Relaxed structures from a DFT study of interstitial H next to interstitial N in HfO2 (P21/c)

They can include metastable forms and reference structures, such as a clean host or a free molecule. Learned potentials proposed many of the starting structures, and made any amorphous part.

A periodic cell (HHf48NO96, charge -2), relaxed in HSE06:
146
Lattice="-4.2489 10.3633 -5.2169 4.2489 10.3633 5.2169 11.0918 -5.1816 -5.2374" pbc="T T T"
Hf 7.732 5.5 -9.002
O 6.138 6.458 -7.966
O 6.66 3.849 -7.751
O 6.641 8.996 -7.723
N 8.751 6.734 -7.538
O 8.503 11.243 -7.058
O 8.451 0.815 -7.021
O 3.354 6.049 -7.026
Hf 5.115 4.969 -6.746
Hf 9.858 5.131 -6.667
Hf 5.105 10.121 -6.748
Hf 7.323 2.394 -6.32
Hf 2.185 7.559 -6.295
Hf 7.366 7.459 -6.191
O 9.145 3.26 -6.093
O 9.03 -1.728 -6.023
O 3.884 3.472 -6.043
O -1.247 8.707 -5.98
O 3.885 8.655 -6.026
O 8.994 8.751 -5.906
O 8.002 5.476 -5.744
O 10.86 -3.898 -5.381
O 0.651 11.618 -5.374
O 5.746 11.631 -5.352
O 10.85 11.634 -5.354
O 5.743 1.247 -5.337
O 10.875 1.214 -5.337
O 0.598 6.452 -5.326
O 5.638 6.453 -5.323
O 10.815 6.493 -5.321
O 6.154 3.856 -5.122
O 1.075 9.112 -5.103
O 6.185 9.145 -5.111
O -2.046 11.938 -4.717
O 8.044 1.719 -4.416
O 2.912 6.925 -4.418
O 2.934 12.077 -4.427
O 8.046 12.112 -4.424
Hf 9.798 2.766 -4.154
Hf -0.424 13.137 -4.205
Hf 9.776 -2.376 -4.124
Hf 4.638 2.813 -4.141
O 7.899 7.232 -4.097
Hf 4.673 7.976 -4.138
Hf 9.754 8.048 -4.078
Hf -0.494 8.054 -4.074
Hf 4.642 13.161 -4.143
Hf 9.778 13.19 -4.145
Hf 7 5.389 -3.836
Hf 6.877 0.217 -3.707
Hf 12.001 0.185 -3.711
Hf 1.738 5.429 -3.699
Hf 11.97 5.395 -3.717
Hf 1.75 10.559 -3.67
Hf 6.883 10.585 -3.711
Hf 11.987 10.59 -3.709
Hf 6.877 15.756 -3.689
O 8.586 -0.883 -3.425
O 3.45 4.32 -3.437
O 8.647 4.269 -3.41
O 3.478 9.482 -3.402
O 8.668 9.648 -3.415
O 3.468 14.678 -3.421
O 8.581 14.667 -3.419
O -1.741 9.498 -3.322
O 5.31 1.324 -2.747
O 10.438 1.309 -2.739
O 0.157 6.531 -2.716
O 5.318 6.511 -2.74
O 10.42 6.51 -2.715
O 0.266 11.722 -2.748
O 5.313 11.7 -2.743
O 10.434 11.72 -2.73
H -2.02 12.791 -2.674
O 5.296 16.881 -2.727
O 5.771 -1.336 -2.498
O 5.784 3.837 -2.529
O 10.928 3.837 -2.486
O 0.659 3.871 -2.527
O 0.65 9.048 -2.502
O 5.807 9.032 -2.512
O 10.906 9.027 -2.49
O 0.677 14.227 -2.498
O 5.769 14.219 -2.507
O 2.541 0.909 -1.944
O 7.627 0.866 -1.826
O 7.614 5.97 -1.8
O 2.493 6.094 -1.833
O 12.739 6.06 -1.828
O 2.534 11.246 -1.802
O 7.599 11.231 -1.794
O 2.507 16.447 -1.821
Hf 4.235 4.996 -1.579
Hf 4.212 -0.211 -1.549
Hf 9.345 4.949 -1.523
Hf -0.9 4.959 -1.518
Hf 4.228 10.133 -1.539
Hf 9.335 10.176 -1.517
Hf -0.887 15.32 -1.503
Hf 4.212 15.341 -1.528
Hf 1.35 2.377 -1.167
Hf 6.457 2.37 -1.12
Hf 11.565 2.37 -1.1
Hf 6.472 7.516 -1.149
Hf 1.278 7.606 -1.099
Hf 11.561 7.55 -1.086
Hf 1.311 12.724 -1.103
Hf 6.437 12.751 -1.105
Hf 1.32 17.937 -1.086
O 8.173 3.437 -0.813
O 3.046 3.509 -0.841
O 13.269 3.475 -0.821
O 8.186 8.617 -0.85
O 3.026 8.653 -0.804
O 3.029 13.836 -0.816
O 4.88 6.435 -0.133
O 9.996 6.431 -0.113
O 4.866 11.62 -0.135
O 0.261 3.895 0.111
O 5.361 3.92 0.094
O 10.467 3.925 0.112
O 5.355 9.089 0.077
O 10.473 9.096 0.114
O 0.268 14.31 0.121
O 5.338 14.299 0.097
O 0.228 19.482 0.074
O 0.241 9.116 0.161
O 2.076 6.882 0.794
O 7.189 6.89 0.769
O 12.303 6.893 0.795
O 2.067 12.07 0.787
O 7.177 12.076 0.758
O 2.058 17.281 0.813
Hf 3.78 7.979 1.06
Hf 8.902 7.975 1.065
Hf 3.773 13.176 1.059
Hf 6 5.4 1.511
Hf 6.006 10.573 1.469
O 2.605 4.237 1.82
O 2.613 9.49 1.802
O 7.718 9.464 1.777
O 2.603 14.669 1.804
O 4.44 6.521 2.484
O 4.441 11.699 2.461
O 4.928 9.032 2.696
Hf 3.355 10.143 3.673

A periodic cell (HHf48NO96, charge -1, net moment 1 μB), relaxed in HSE06:
146
Lattice="-4.2489 10.3633 -5.2169 4.2489 10.3633 5.2169 11.0918 -5.1816 -5.2374" pbc="T T T"
Hf 7.845 5.334 -8.968
O 6.188 6.509 -7.961
O 6.606 3.846 -7.724
O 6.671 9.027 -7.738
O 8.49 0.912 -7.063
O 8.535 6.038 -7.087
O 3.366 6.057 -7.046
O 8.477 11.239 -7.036
Hf 5.083 4.974 -6.767
Hf 5.093 10.128 -6.754
Hf 7.325 7.525 -6.358
Hf 7.309 2.392 -6.308
Hf 2.174 7.562 -6.314
O 9.034 8.633 -6.056
O 9.019 -1.712 -6.039
O 3.909 3.464 -6.032
O 3.922 8.627 -6.036
O 8.946 3.541 -5.848
O 10.861 -3.951 -5.365
O 10.837 1.285 -5.354
O 5.757 6.437 -5.353
O 10.832 11.602 -5.355
O 5.743 1.264 -5.348
O 0.645 6.399 -5.33
O 10.855 6.426 -5.33
O 5.743 11.611 -5.336
O 0.666 11.658 -5.336
O 6.209 3.928 -5.104
O 1.18 9.066 -5.114
O 6.237 9.096 -5.126
N -1.278 10.106 -4.649
O 8.074 6.867 -4.459
O 8.047 1.689 -4.416
O 2.954 6.886 -4.428
O 2.95 12.074 -4.418
O 8.051 12.077 -4.424
O -2.331 12.34 -4.315
Hf -0.504 8.001 -4.212
Hf 4.658 7.981 -4.158
Hf 9.789 -2.39 -4.145
Hf 4.652 2.804 -4.134
Hf 9.746 2.801 -4.092
Hf 9.768 7.981 -4.15
Hf -0.487 13.217 -4.132
Hf 4.655 13.162 -4.14
Hf 9.77 13.174 -4.144
H -0.817 10.729 -4.001
Hf 6.857 0.201 -3.68
Hf 11.982 0.233 -3.72
Hf 1.752 5.404 -3.705
Hf 6.877 5.393 -3.701
Hf 11.988 5.4 -3.693
Hf 1.761 10.57 -3.711
Hf 6.874 10.571 -3.708
Hf 11.981 10.584 -3.727
Hf 6.867 15.77 -3.701
O 8.593 -0.894 -3.413
O 3.476 4.313 -3.419
O 8.57 4.296 -3.353
O 3.486 9.49 -3.425
O 8.588 9.476 -3.423
O 3.489 14.676 -3.441
O 8.571 14.668 -3.434
O -1.888 9.009 -3.005
O 5.306 1.336 -2.72
O 10.423 1.322 -2.719
O 0.197 6.543 -2.737
O 5.315 6.516 -2.74
O 10.416 6.518 -2.725
O 0.162 11.696 -2.729
O 5.311 11.69 -2.729
O 10.42 11.692 -2.744
O 5.289 16.873 -2.723
O 5.778 -1.332 -2.498
O 10.897 3.848 -2.49
O 0.664 3.864 -2.495
O 5.788 3.852 -2.502
O 5.79 9.026 -2.509
O 10.9 9.03 -2.507
O 0.648 9.07 -2.498
O 0.655 14.195 -2.508
O 5.781 14.206 -2.5
O 2.47 0.904 -1.816
O 7.631 0.866 -1.81
O 2.5 6.06 -1.812
O 7.616 6.069 -1.804
O 12.729 6.052 -1.818
O 2.492 11.228 -1.819
O 7.619 11.23 -1.819
O 2.427 16.272 -1.807
Hf -0.904 4.987 -1.529
Hf 4.223 4.974 -1.54
Hf 9.329 4.971 -1.506
Hf 9.338 10.149 -1.532
Hf 4.22 10.151 -1.539
Hf -0.897 15.336 -1.522
Hf 4.209 15.318 -1.529
Hf 4.127 -0.246 -1.441
Hf -0.895 10.085 -1.44
Hf 1.31 2.41 -1.071
Hf 6.441 2.365 -1.1
Hf 11.557 2.374 -1.085
Hf 1.318 7.563 -1.106
Hf 6.441 7.569 -1.088
Hf 11.554 7.562 -1.087
Hf 1.317 12.728 -1.093
Hf 6.445 12.743 -1.094
Hf 1.336 17.876 -1.145
O 3.193 18.681 -1.086
O 3.051 3.468 -0.82
O 8.16 3.462 -0.798
O 13.269 3.467 -0.816
O 3.035 8.653 -0.817
O 8.155 8.652 -0.797
O 3.05 13.787 -0.819
O 9.983 6.449 -0.106
O 4.868 6.451 -0.133
O 4.871 11.618 -0.124
O 5.352 3.94 0.096
O 10.469 3.926 0.109
O 0.209 3.971 0.099
O 0.235 9.094 0.14
O 5.346 9.116 0.097
O 10.462 9.109 0.109
O 0.243 14.275 0.115
O 5.348 14.273 0.112
O 0.256 19.424 0.096
O 2.079 17.204 0.713
O 2.055 6.925 0.79
O 7.162 6.924 0.824
O 12.307 6.899 0.786
O 2.064 12.077 0.8
O 7.176 12.099 0.79
Hf 3.783 7.995 1.068
Hf 8.881 8.015 1.114
Hf 3.78 13.168 1.083
Hf 6.01 5.381 1.503
Hf 6.002 10.596 1.513
O 2.65 4.41 1.778
O 2.609 9.491 1.807
O 7.727 9.551 1.785
O 2.603 14.672 1.805
O 4.439 6.526 2.476
O 4.42 11.707 2.484
O 4.926 9.036 2.705
Hf 3.367 10.143 3.696

A periodic cell (HHf48NO96), relaxed in HSE06:
146
Lattice="-4.2489 10.3633 -5.2169 4.2489 10.3633 5.2169 11.0918 -5.1816 -5.2374" pbc="T T T"
Hf 7.737 5.399 -8.934
O 6.166 6.507 -7.954
O 6.652 3.836 -7.733
O 6.659 9.024 -7.746
O 8.474 0.862 -7.031
O 3.312 5.935 -7.031
O 8.479 6.04 -7.049
O 8.48 11.224 -7.032
Hf 5.082 4.949 -6.768
Hf 5.054 10.108 -6.738
Hf 2.21 7.528 -6.364
Hf 7.305 2.376 -6.313
Hf 7.316 7.558 -6.337
O 4.057 8.377 -6.295
O 9.045 8.624 -6.054
O 9.03 -1.731 -6.042
O 3.926 3.427 -6.046
O 9.026 3.453 -6.037
O -1.203 8.644 -6.024
O 10.868 6.435 -5.356
O 10.848 -3.922 -5.34
O 5.736 1.252 -5.342
O 10.849 1.259 -5.346
O 0.619 6.433 -5.338
O 5.763 6.406 -5.345
O 0.611 11.61 -5.339
O 5.721 11.61 -5.326
O 10.853 11.614 -5.346
O 6.22 3.917 -5.119
O 1.118 9.089 -5.121
O 6.285 9.076 -5.148
O 2.953 6.88 -4.494
O 8.029 1.748 -4.406
O 8.059 6.895 -4.438
O -2.181 12.095 -4.413
O 8.039 12.078 -4.424
Hf 4.691 7.925 -4.25
N 3.749 9.929 -4.28
O 2.808 12.295 -4.348
Hf 9.772 7.982 -4.16
Hf 9.765 13.158 -4.154
Hf 9.758 -2.368 -4.138
Hf 4.656 2.804 -4.139
Hf 9.767 2.799 -4.139
Hf -0.46 7.988 -4.136
Hf -0.46 13.184 -4.14
Hf 4.626 13.217 -4.137
H 4.292 10.681 -3.875
Hf 6.87 0.219 -3.705
Hf 11.976 0.208 -3.702
Hf 1.762 5.408 -3.712
Hf 6.888 5.387 -3.709
Hf 11.99 5.395 -3.712
Hf 1.728 10.59 -3.727
Hf 6.873 10.565 -3.707
Hf 11.984 10.575 -3.712
Hf 6.875 15.747 -3.718
O 8.618 -0.806 -3.47
O 8.603 14.675 -3.451
O 3.481 4.322 -3.43
O 8.606 4.32 -3.431
O -1.638 9.496 -3.423
O 8.592 9.488 -3.434
O 3.508 14.761 -3.443
O 3.283 9.156 -3.14
O 5.303 1.342 -2.728
O 10.41 1.324 -2.72
O 0.193 6.52 -2.723
O 5.327 6.529 -2.75
O 10.426 6.515 -2.745
O 0.187 11.714 -2.725
O 5.27 11.702 -2.72
O 10.415 11.69 -2.737
O 5.308 16.889 -2.742
O 5.794 -1.332 -2.519
O 10.905 3.84 -2.511
O 0.677 3.858 -2.502
O 5.788 3.857 -2.507
O 0.645 9.039 -2.494
O 10.899 9.026 -2.516
O 5.738 9.063 -2.509
O 0.687 14.218 -2.507
O 5.775 14.202 -2.513
O 7.584 0.831 -1.765
O 2.507 0.872 -1.798
O 2.516 6.094 -1.836
O 7.619 6.054 -1.815
O 12.723 6.052 -1.814
O 2.537 11.224 -1.849
O 7.597 11.223 -1.82
O 2.497 16.421 -1.807
Hf 4.231 -0.222 -1.531
Hf -0.894 4.966 -1.521
Hf 4.217 4.983 -1.541
Hf 9.345 4.973 -1.544
Hf -0.9 10.146 -1.522
Hf 9.333 10.152 -1.542
Hf -0.886 15.324 -1.524
Hf 4.219 15.343 -1.529
Hf 4.239 10.137 -1.409
Hf 1.323 2.384 -1.081
Hf 6.438 2.397 -1.084
Hf 11.541 2.359 -1.095
Hf 1.318 7.564 -1.076
Hf 6.438 7.561 -1.111
Hf 11.555 7.564 -1.1
Hf 1.345 12.727 -1.108
Hf 6.443 12.745 -1.094
Hf 1.328 17.923 -1.079
O 13.268 3.448 -0.822
O 3.038 3.478 -0.815
O 8.173 3.455 -0.838
O 8.151 8.65 -0.824
O 3.058 13.822 -0.82
O 3.011 8.681 -0.724
O 9.985 6.444 -0.134
O 4.865 6.465 -0.13
O 4.881 11.622 -0.088
O 0.24 3.928 0.108
O 10.464 3.927 0.093
O 5.332 3.963 0.088
O 0.237 9.105 0.122
O 5.354 9.11 0.133
O 10.464 9.113 0.093
O 0.255 14.283 0.108
O 5.361 14.285 0.106
O 0.236 19.469 0.116
O 2.065 6.891 0.807
O 7.169 6.927 0.785
O 12.279 6.924 0.812
O 2.09 12.065 0.782
O 7.182 12.089 0.8
O 2.068 17.266 0.808
Hf 3.776 7.982 1.112
Hf 8.898 7.991 1.063
Hf 3.791 13.178 1.087
Hf 6.004 5.414 1.51
Hf 6.018 10.588 1.549
O 2.615 4.315 1.806
O 2.61 9.493 1.831
O 7.73 9.496 1.801
O 2.611 14.673 1.805
O 4.44 6.514 2.5
O 4.44 11.707 2.507
O 4.921 9.031 2.733
Hf 3.348 10.146 3.709

A periodic cell (HHf48NO96, charge +1, net moment 1 μB), relaxed in HSE06:
146
Lattice="-4.2489 10.3633 -5.2169 4.2489 10.3633 5.2169 11.0918 -5.1816 -5.2374" pbc="T T T"
Hf 7.742 5.382 -8.938
O 6.175 6.499 -7.96
O 6.683 9.009 -7.779
O 6.656 3.822 -7.735
O 8.473 0.86 -7.027
O 3.347 5.993 -7.016
O 8.468 5.994 -7.034
O 8.475 11.22 -7.037
Hf 5.094 4.94 -6.772
Hf 5.128 10.111 -6.787
Hf 7.351 7.55 -6.357
Hf 7.292 2.356 -6.306
Hf 2.205 7.539 -6.328
O 4.009 8.49 -6.168
O 9.079 8.596 -6.074
O 9.031 -1.736 -6.049
O 3.93 3.428 -6.042
O 9.017 3.434 -6.024
O -1.195 8.627 -6.026
O 10.85 -3.932 -5.35
O 5.77 6.407 -5.352
O 5.744 11.615 -5.351
O 5.728 1.241 -5.33
O 10.854 1.255 -5.347
O 0.643 6.443 -5.325
O 10.86 6.421 -5.328
O 0.569 11.645 -5.316
O 10.853 11.613 -5.342
O 6.37 9.042 -5.192
O 6.223 3.911 -5.118
O 1.108 9.139 -5.101
H 3.761 10.84 -4.67
O 8.032 1.721 -4.401
O 2.966 6.931 -4.425
O 8.065 6.873 -4.441
O -2.203 12.11 -4.4
O 2.867 12.103 -4.381
O 8.034 12.064 -4.412
N 4.178 9.971 -4.278
Hf 9.776 -2.389 -4.161
Hf 4.78 7.868 -4.244
Hf 4.661 2.794 -4.137
Hf 9.77 2.782 -4.135
Hf -0.47 7.973 -4.138
Hf 9.762 7.976 -4.141
Hf 9.76 13.149 -4.147
Hf -0.501 13.222 -4.144
Hf 4.658 13.211 -4.121
Hf 6.877 0.198 -3.693
Hf 11.984 0.218 -3.726
Hf 1.776 5.408 -3.697
Hf 6.912 5.36 -3.703
Hf 11.986 5.39 -3.701
Hf 6.833 10.546 -3.717
Hf 11.98 10.574 -3.7
Hf 1.509 10.658 -3.661
Hf 6.881 15.759 -3.703
O 8.619 -0.848 -3.453
O 3.494 4.323 -3.433
O 8.61 4.292 -3.409
O -1.608 9.506 -3.421
O 3.306 9.457 -3.405
O 8.566 9.472 -3.426
O 3.478 14.686 -3.412
O 8.597 14.668 -3.434
O 5.315 1.326 -2.709
O 10.42 1.312 -2.735
O 0.203 6.531 -2.717
O 5.344 6.489 -2.747
O 10.418 6.507 -2.726
O 0.101 11.746 -2.687
O 5.26 11.703 -2.709
O 10.405 11.681 -2.727
O 5.309 16.875 -2.723
O 5.794 -1.346 -2.498
O 5.796 3.83 -2.504
O 10.906 3.83 -2.499
O 0.682 3.861 -2.506
O 5.701 9.012 -2.502
O 10.888 9.023 -2.507
O 0.668 9.057 -2.485
O 0.677 14.22 -2.496
O 5.784 14.205 -2.505
O 7.616 0.821 -1.757
O 2.504 0.867 -1.791
O 7.626 6.04 -1.809
O 12.721 6.037 -1.808
O 2.517 6.068 -1.817
O 2.47 11.23 -1.822
O 7.573 11.203 -1.818
O 2.502 16.412 -1.801
Hf 4.22 -0.225 -1.53
Hf -0.894 4.966 -1.522
Hf 4.228 4.97 -1.539
Hf 9.347 4.96 -1.524
Hf -0.925 10.126 -1.477
Hf 9.315 10.142 -1.539
Hf -0.887 15.335 -1.516
Hf 4.222 15.335 -1.518
Hf 4.233 10.192 -1.426
Hf 1.317 2.381 -1.089
Hf 6.437 2.376 -1.092
Hf 11.561 2.36 -1.092
Hf 6.443 7.547 -1.097
Hf 1.33 7.561 -1.079
Hf 11.552 7.557 -1.096
Hf 6.453 12.745 -1.087
Hf 1.325 12.755 -1.055
Hf 1.325 17.92 -1.083
O 8.155 3.448 -0.798
O 13.276 3.445 -0.815
O 3.034 3.479 -0.816
O 8.148 8.637 -0.809
O 3.043 8.67 -0.818
O 3.051 13.824 -0.797
O 9.987 6.434 -0.116
O 4.87 6.45 -0.128
O 4.87 11.626 -0.09
O 0.245 3.929 0.093
O 5.35 3.936 0.1
O 10.463 3.923 0.113
O 0.236 9.092 0.129
O 5.353 9.123 0.121
O 10.463 9.102 0.106
O 0.247 14.286 0.129
O 5.362 14.293 0.108
O 0.243 19.461 0.115
O 2.072 6.914 0.796
O 7.175 6.905 0.798
O 12.291 6.912 0.805
O 2.077 12.084 0.815
O 7.18 12.089 0.806
O 2.066 17.266 0.813
Hf 3.79 7.988 1.089
Hf 8.901 7.98 1.077
Hf 3.79 13.185 1.099
Hf 6.003 5.401 1.523
Hf 6.017 10.582 1.548
O 2.62 4.354 1.794
O 2.621 9.496 1.805
O 7.733 9.493 1.808
O 2.614 14.684 1.809
O 4.442 6.523 2.496
O 4.444 11.706 2.506
O 4.926 9.03 2.725
Hf 3.351 10.142 3.701

A periodic cell (HHf48NO96, charge +2), relaxed in HSE06:
146
Lattice="-4.2489 10.3633 -5.2169 4.2489 10.3633 5.2169 11.0918 -5.1816 -5.2374" pbc="T T T"
Hf 7.601 5.461 -8.942
O 6.141 6.551 -7.954
O 6.58 3.909 -7.718
O 6.655 9.039 -7.733
O 3.364 6.042 -7.055
O 8.499 6.047 -7.105
O 8.435 0.75 -6.962
O 8.501 11.235 -7.047
Hf 5.097 10.166 -6.759
Hf 5.059 4.96 -6.732
Hf 2.261 7.564 -6.378
Hf 7.3 2.398 -6.346
Hf 7.301 7.563 -6.321
O 9.046 -1.767 -6.072
O 3.953 8.628 -6.06
O 3.894 3.467 -6.023
O 9.027 3.517 -6.009
O -1.162 8.648 -5.971
O 9.021 8.638 -6.036
O 5.734 1.268 -5.354
O 10.846 1.258 -5.374
O 0.658 6.457 -5.362
O 10.828 -3.918 -5.342
O 5.735 6.434 -5.341
O 10.851 6.433 -5.333
O 0.635 11.623 -5.334
O 5.742 11.624 -5.343
O 10.973 11.607 -5.322
O 1.213 9.147 -5.155
O 6.217 3.916 -5.116
O 6.232 9.102 -5.117
O 8.05 6.871 -4.458
O 8.042 1.751 -4.441
O 2.918 6.92 -4.429
O -2.15 11.979 -4.436
O 2.943 12.113 -4.414
O 8.063 12.064 -4.442
Hf -0.158 7.971 -4.253
Hf 9.74 -2.346 -4.155
O -2.164 7.088 -4.184
Hf 4.661 2.793 -4.147
Hf 9.764 2.81 -4.142
Hf 4.66 7.983 -4.139
Hf 9.728 7.971 -4.143
Hf -0.467 13.16 -4.136
Hf 4.667 13.183 -4.143
Hf 9.744 13.171 -4.144
Hf 6.882 0.233 -3.73
Hf 11.993 0.208 -3.713
Hf 1.805 5.363 -3.692
Hf 6.864 5.384 -3.7
Hf 11.992 5.394 -3.697
Hf 11.915 10.46 -3.651
Hf 1.803 10.627 -3.695
Hf 6.867 10.575 -3.709
Hf 6.864 15.754 -3.726
O 8.601 -0.836 -3.45
O 3.493 4.3 -3.408
O 8.59 4.31 -3.416
O -1.835 9.207 -3.407
O 3.481 9.499 -3.424
O 8.589 9.488 -3.416
O 3.471 14.69 -3.402
O 8.575 14.674 -3.444
N -2.291 7.925 -3.053
O 5.308 1.33 -2.738
O 10.435 1.336 -2.742
O 0.221 6.516 -2.748
O 5.298 6.51 -2.726
O 10.421 6.524 -2.733
O 0.168 11.676 -2.72
O 5.301 11.697 -2.733
O 10.419 11.705 -2.738
O 5.305 16.877 -2.738
O 0.606 9.049 -2.552
O 5.798 -1.333 -2.533
O 0.675 3.829 -2.509
O 5.79 3.843 -2.497
O 10.906 3.848 -2.521
O 5.786 9.024 -2.506
O 10.895 9.03 -2.517
O 0.674 14.207 -2.484
O 5.787 14.21 -2.518
H -1.598 7.553 -2.394
O 2.512 0.872 -1.831
O 7.618 0.876 -1.822
O 2.504 6.035 -1.803
O 12.712 6.026 -1.804
O 7.617 6.063 -1.823
O 2.492 11.231 -1.802
O 7.608 11.239 -1.82
O 2.489 16.436 -1.712
Hf 4.237 -0.189 -1.568
Hf -0.883 4.936 -1.514
Hf 4.229 4.96 -1.512
Hf 9.33 4.968 -1.542
Hf 4.23 10.148 -1.531
Hf -0.862 10.21 -1.454
Hf 9.309 10.157 -1.52
Hf -0.888 15.327 -1.516
Hf 4.222 15.326 -1.544
Hf 1.332 2.359 -1.092
Hf 6.452 2.383 -1.097
Hf 11.56 2.373 -1.11
Hf 1.338 7.549 -1.087
Hf 11.543 7.548 -1.09
Hf 6.438 7.553 -1.089
Hf 6.434 12.741 -1.1
Hf 1.342 12.752 -1.075
Hf 1.305 17.988 -1.13
O 13.298 3.434 -0.833
O 3.035 3.452 -0.792
O 8.157 3.475 -0.802
O 3.037 8.643 -0.821
O 8.148 8.647 -0.804
O 3.054 13.813 -0.815
O 4.87 6.438 -0.11
O 9.979 6.436 -0.127
O 4.866 11.631 -0.118
O 0.248 3.917 0.112
O 5.347 3.931 0.124
O 10.478 3.921 0.086
O 0.257 9.115 0.101
O 5.343 9.113 0.102
O 10.469 9.112 0.084
O 0.222 14.258 0.129
O 5.353 14.305 0.096
O 0.244 19.476 0.116
O 2.067 6.899 0.787
O 7.171 6.904 0.817
O 12.278 6.922 0.796
O 2.059 12.108 0.825
O 7.184 12.081 0.785
Hf 3.783 7.985 1.066
Hf 8.902 7.984 1.072
Hf 3.795 13.168 1.077
Hf 6.002 5.398 1.534
Hf 6.011 10.587 1.503
O 2.612 4.292 1.816
O 2.623 9.5 1.8
O 7.718 9.484 1.805
O 2.633 14.74 1.754
O 4.445 6.531 2.502
O 4.44 11.689 2.498
O 4.93 9.028 2.716
Hf 3.338 10.153 3.685

A periodic cell (HHf48NO96, charge +3, net moment 1 μB), relaxed in HSE06:
146
Lattice="-4.2489 10.3633 -5.2169 4.2489 10.3633 5.2169 11.0918 -5.1816 -5.2374" pbc="T T T"
Hf 7.642 5.225 -8.928
O 6.218 6.52 -7.96
O 6.66 3.851 -7.73
O 6.563 9.115 -7.705
O 8.498 11.219 -7.116
O 8.477 0.859 -7.027
O 3.368 6.071 -7.046
O 8.376 5.827 -6.835
Hf 5.053 4.987 -6.738
Hf 5.037 10.157 -6.726
Hf 7.294 2.348 -6.307
H 8.056 5.084 -6.295
Hf 2.183 7.564 -6.318
Hf 7.285 7.66 -6.313
O 9.026 3.491 -6.065
O 9.056 -1.747 -6.044
O 3.904 3.479 -6.013
O -1.206 8.638 -6.027
O 3.89 8.656 -6.013
O 9.008 8.715 -5.971
O 10.853 6.424 -5.371
O 5.736 6.462 -5.351
O 10.997 -3.949 -5.333
O 5.735 1.26 -5.342
O 10.826 1.269 -5.342
O 0.614 6.454 -5.336
O 0.649 11.639 -5.349
O 5.732 11.616 -5.34
O 10.849 11.603 -5.33
O 6.241 3.952 -5.137
O 1.102 9.124 -5.123
O 6.217 9.097 -5.113
O 8.047 12.041 -4.466
O 8.042 1.737 -4.434
O 2.936 6.892 -4.431
O 8.037 6.927 -4.433
O 2.923 12.102 -4.43
Hf 9.733 2.852 -4.157
Hf -0.459 7.981 -4.151
Hf -0.159 13.14 -4.218
Hf 9.74 -2.373 -4.139
Hf 4.653 2.806 -4.145
Hf 4.654 7.968 -4.139
Hf 9.759 7.992 -4.127
Hf 9.71 13.134 -4.143
Hf 4.667 13.168 -4.139
O -2.199 12.238 -4.049
Hf 6.86 0.21 -3.725
Hf 11.838 0.289 -3.722
Hf 1.763 5.4 -3.717
Hf 6.863 5.425 -3.695
Hf 11.997 5.394 -3.706
Hf 1.828 10.547 -3.709
Hf 6.859 10.567 -3.687
Hf 11.992 10.572 -3.697
Hf 6.869 15.757 -3.712
O 8.569 -0.874 -3.439
O 3.46 4.281 -3.389
O 8.588 4.348 -3.44
O 3.501 9.485 -3.409
O 8.582 9.483 -3.397
O -1.609 9.581 -3.444
O 3.483 14.678 -3.423
O 8.599 14.669 -3.415
O -1.882 14.269 -3.335
N -2.487 13.095 -3.062
O 5.302 1.336 -2.734
O 10.387 1.381 -2.743
O 0.196 6.504 -2.721
O 5.291 6.509 -2.72
O 10.436 6.519 -2.736
O 0.225 11.684 -2.737
O 5.297 11.693 -2.722
O 10.422 11.705 -2.728
O 5.306 16.878 -2.731
O 0.597 14.234 -2.552
O 5.787 -1.331 -2.517
O 0.677 3.843 -2.506
O 5.792 3.852 -2.524
O 10.902 3.861 -2.528
O 0.707 8.992 -2.518
O 5.79 9.023 -2.493
O 10.908 9.034 -2.516
O 5.795 14.209 -2.51
O 7.606 0.872 -1.843
O 2.511 6.029 -1.827
O 7.616 6.064 -1.808
O 12.755 6.057 -1.837
O 2.494 11.205 -1.798
O 7.623 11.256 -1.826
O 2.495 16.407 -1.8
O 2.49 0.897 -1.708
Hf 4.221 -0.217 -1.542
Hf -0.908 4.971 -1.534
Hf 4.23 4.975 -1.548
Hf 9.345 4.987 -1.539
Hf -0.732 10.104 -1.526
Hf 4.229 10.141 -1.506
Hf 9.326 10.145 -1.535
Hf 4.236 15.331 -1.535
Hf -0.869 15.376 -1.439
Hf 1.296 2.442 -1.151
Hf 6.503 2.39 -1.154
Hf 11.545 2.38 -1.111
Hf 1.356 7.51 -1.089
Hf 6.447 7.569 -1.084
Hf 11.562 7.558 -1.107
Hf 1.345 12.738 -1.08
Hf 6.44 12.738 -1.088
Hf 1.341 17.917 -1.085
O 13.266 3.449 -0.823
O 8.197 3.451 -0.838
O 3.045 8.618 -0.794
O 8.152 8.661 -0.791
O 3.04 13.824 -0.824
O 3.061 3.456 -0.695
O 4.884 6.432 -0.109
O 9.997 6.444 -0.121
O 4.875 11.62 -0.111
O 0.254 3.926 0.125
O 10.486 3.919 0.093
O 5.45 3.953 0.076
O 0.269 9.089 0.093
O 5.346 9.111 0.129
O 10.479 9.104 0.088
O 0.254 14.285 0.105
O 5.345 14.297 0.099
O 0.209 19.422 0.119
O 2.11 6.772 0.777
O 7.188 6.934 0.813
O 12.326 6.874 0.77
O 2.069 12.083 0.787
O 7.178 12.083 0.814
O 2.053 17.294 0.823
Hf 3.789 7.969 1.085
Hf 8.915 8.001 1.079
Hf 3.784 13.166 1.061
Hf 6.054 5.442 1.524
Hf 6.005 10.579 1.531
O 2.607 9.464 1.812
O 7.72 9.509 1.822
O 2.622 14.681 1.801
O 4.415 6.485 2.503
O 4.444 11.708 2.494
O 4.922 9.019 2.731
Hf 3.353 10.137 3.684
